Relaxed surfaces of ZrNiSn (P-62m)

Miller indices refer to the conventional cell with roughly a = 7.2 Å, c = 3.6 Å. A slab's termination, or an adsorbate's site, needn't be the most stable one. Unless it was free, the lattice is the bulk crystal's, which may come from another functional.

A (10-11) slab (12 Ni, 12 Sn and 12 Zr atoms), relaxed in r2SCAN with the first 14 atoms held:
36
Lattice="6.8513 0 0 3.4257 7.1249 0 0 0 27.8177" pbc="T T F"
Sn 0.91 0.872 11.657
Ni 3.426 0.537 11.88
Zr 2.755 3.276 12.427
Ni 6.851 3.276 12.427
Ni 3.426 6.015 12.975
Sn 7.761 5.68 13.198
Zr 5.474 1.289 13.748
Sn 5.032 4.368 14.07
Zr 2.048 0.321 14.392
Sn 7.761 3.056 14.942
Ni 3.426 2.721 15.165
Zr 2.755 5.459 15.712
Ni 6.851 5.459 15.712
Ni 6.851 1.073 16.26
Sn 5.064 0.22 7.471
Zr 5.328 3.259 8.139
Sn 4.218 5.963 8.157
Ni 6.795 5.671 8.705
Ni 6.852 1.106 9.227
Zr 2.81 1.014 9.296
Sn 7.871 3.481 9.639
Ni 3.513 3.911 9.777
Zr 8.901 6.2 10.429
Sn 5.089 2.176 10.859
Zr 5.486 5.279 11.03
Sn 4.324 0.717 16.463
Zr 5.488 3.449 17.063
Sn 5.077 6.575 17.322
Zr 2.097 2.509 17.727
Ni 3.523 4.801 18.384
Sn 7.917 5.257 18.482
Zr 6.201 0.605 18.813
Ni 3.398 0.463 18.934
Ni 6.694 3.115 19.187
Zr 5.365 5.321 19.945
Sn 4.183 2.669 20.004
